Relaxed structures from a DFT study of gaseous Bi(NH2); name: amidobismuth

They can include metastable forms and fragments. An ion may have rearranged or come apart. Learned potentials proposed many of the starting structures.

The neutral form of Bi(NH2) (1 Bi, 2 H and 1 N atoms, triplet), relaxed in ωB97X-D3(BJ):
4
pbc="F F F"
Bi 0.072 0.446 1.755
N -0.179 0.11 -0.329
H 0.666 0.244 -0.872
H -0.559 -0.8 -0.554

The cation of Bi(NH2) (1 Bi, 2 H and 1 N atoms, charge +1, doublet), relaxed in ωB97X-D3(BJ):
4
pbc="F F F"
Bi -0.812 1.534 0.423
N 0.101 -0.19 -0.052
H 0.601 -0.339 -0.921
H 0.111 -1.005 0.549

The anion of Bi(NH2) (1 Bi, 2 H and 1 N atoms, charge -1, doublet), relaxed in ωB97X-D3(BJ):
4
pbc="F F F"
Bi 0.092 0.432 1.795
N -0.211 0.13 -0.37
H 0.662 0.248 -0.871
H -0.542 -0.81 -0.554
